Relaxed surfaces of CaBiO2Cl (Cmcm)

Miller indices refer to the conventional cell with roughly a = 5.5 Å, b = 11.9 Å, c = 5.5 Å. A slab's termination, or an adsorbate's site, needn't be the most stable one. Unless it was free, the lattice is the bulk crystal's, which may come from another functional.

A (010) slab (6 Bi, 6 Ca, 6 Cl and 12 O atoms), relaxed in r2SCAN+rVV10:
30
Lattice="5.5075 0 0 0 5.5665 0 0 0 32.6945" pbc="T T F"
Cl 1.377 0 7.788
Ca 4.131 0 9.286
Bi 1.377 2.783 9.326
O 2.77 1.464 10.407
O 5.491 1.464 10.407
O 2.77 4.102 10.407
O 5.491 4.102 10.407
Ca 1.377 0 11.522
Bi 4.131 2.783 11.5
Cl 4.131 0 13.313
Cl 1.377 2.783 13.442
Ca 4.131 2.783 15.194
Bi 1.377 0 15.287
O 0 1.337 16.347
O 2.754 1.337 16.347
O 0 4.23 16.347
O 2.754 4.23 16.347
Bi 4.131 0 17.408
Ca 1.377 2.783 17.5
Cl 4.131 2.783 19.253
Cl 1.377 0 19.382
Ca 4.131 0 21.172
Bi 1.377 2.783 21.195
O 0.016 1.464 22.287
O 2.737 1.464 22.287
O 0.016 4.102 22.287
O 2.737 4.102 22.287
Ca 1.377 0 23.408
Bi 4.131 2.783 23.368
Cl 4.131 0 24.907
